Relaxed crystal structures

PbMo6Se8 (R-3), relaxed in r2SCAN:
{"group": "R-3", "cell": {"a": 9.651, "c": 12.05}, "sites": [["Pb", "3a", 0, 0, 0], ["Mo", "18f", 0.0134, 0.1655, 0.4084], ["Se", "6c", 0, 0, 0.2434], ["Se", "18f", -0.0051, 0.6284, 0.7492]]}

HgMo6Se8 (R-3), relaxed in r2SCAN:
{"group": "R-3", "cell": {"a": 9.978, "c": 11.238}, "sites": [["Hg", "3a", 0, 0, 0], ["Mo", "18f", 0.0145, 0.164, 0.4026], ["Se", "6c", 0, 0, 0.2265], ["Se", "18f", -0.0177, 0.6163, 0.7419]]}

CuMo6S8 (R-3), relaxed in r2SCAN:
{"group": "R-3", "cell": {"a": 9.463, "c": 10.425}, "sites": [["Cu", "3a", 0, 0, 0], ["Mo", "18f", 0.015, 0.1719, 0.3895], ["S", "6c", 0, 0, 0.2086], ["S", "18f", -0.0213, 0.6128, 0.7463]]}

HgMo6Se2S6 (R-3), relaxed in r2SCAN:
{"group": "R-3", "cell": {"a": 9.515, "c": 11.077}, "sites": [["Hg", "3a", 0, 0, 0], ["Mo", "18f", 0.0119, 0.1721, 0.3993], ["Se", "6c", 0, 0, 0.2235], ["S", "18f", -0.0231, 0.6158, 0.7452]]}

HgMo6Se6S2 (R-3), relaxed in r2SCAN:
{"group": "R-3", "cell": {"a": 10.033, "c": 10.823}, "sites": [["Hg", "3a", 0, 0, 0], ["Mo", "18f", 0.0155, 0.1624, 0.3985], ["S", "6c", 0, 0, 0.2279], ["Se", "18f", -0.0183, 0.6134, 0.74]]}

PbMo6Se6S2 (R-3), relaxed in r2SCAN:
{"group": "R-3", "cell": {"a": 9.654, "c": 11.736}, "sites": [["Pb", "3a", 0, 0, 0], ["Mo", "18f", 0.0139, 0.1647, 0.4052], ["S", "6c", 0, 0, 0.2476], ["Se", "18f", -0.0045, 0.6278, 0.7491]]}

TlMo6Se6S2 (R-3), relaxed in r2SCAN:
{"group": "R-3", "cell": {"a": 9.711, "c": 11.979}, "sites": [["Tl", "3a", 0, 0, 0], ["Mo", "18f", 0.0104, 0.1623, 0.4071], ["S", "6c", 0, 0, 0.2533], ["Se", "18f", -0.0118, 0.6307, 0.7498]]}

PbMo6Se6S2 (P-1), relaxed in r2SCAN:
{"group": "P-1", "cell": {"a": 6.822, "b": 6.842, "c": 6.757, "alpha": 89.24, "beta": 90.36, "gamma": 87.58}, "sites": [["Pb", "1a", 0, 0, 0], ["Mo", "2i", 0.4167, 0.5638, 0.2314], ["Mo", "2i", 0.5607, 0.2453, 0.4214], ["Mo", "2i", 0.2443, 0.4264, 0.5619], ["Se", "2i", 0.2348, 0.2579, 0.2351], ["S", "2i", 0.7229, 0.3815, 0.1317], ["Se", "2i", 0.3915, 0.121, 0.7499], ["Se", "2i", 0.1132, 0.7492, 0.3769]]}

PbMo6Se6S2 (P1), relaxed in r2SCAN:
{"group": "P1", "cell": {"a": 6.838, "b": 6.791, "c": 6.829, "alpha": 89.7, "beta": 91.36, "gamma": 88.86}, "sites": [["Pb", "1a", 0, 0.02, 0.01], ["Mo", "1a", 0.4497, 0.5342, 0.219], ["Mo", "1a", 0.5917, 0.2202, 0.4041], ["Mo", "1a", 0.2763, 0.3931, 0.5364], ["Mo", "1a", 0.619, 0.4125, 0.7492], ["Mo", "1a", 0.4771, 0.7272, 0.5599], ["Mo", "1a", 0.7936, 0.552, 0.423], ["S", "1a", 0.2798, 0.2326, 0.228], ["Se", "1a", 0.8094, 0.7206, 0.7463], ["S", "1a", 0.7563, 0.3619, 0.1164], ["Se", "1a", 0.2967, 0.5905, 0.856], ["Se", "1a", 0.4252, 0.0933, 0.7281], ["Se", "1a", 0.645, 0.8535, 0.2365], ["Se", "1a", 0.1512, 0.719, 0.3551], ["Se", "1a", 0.9207, 0.2276, 0.6049]]}
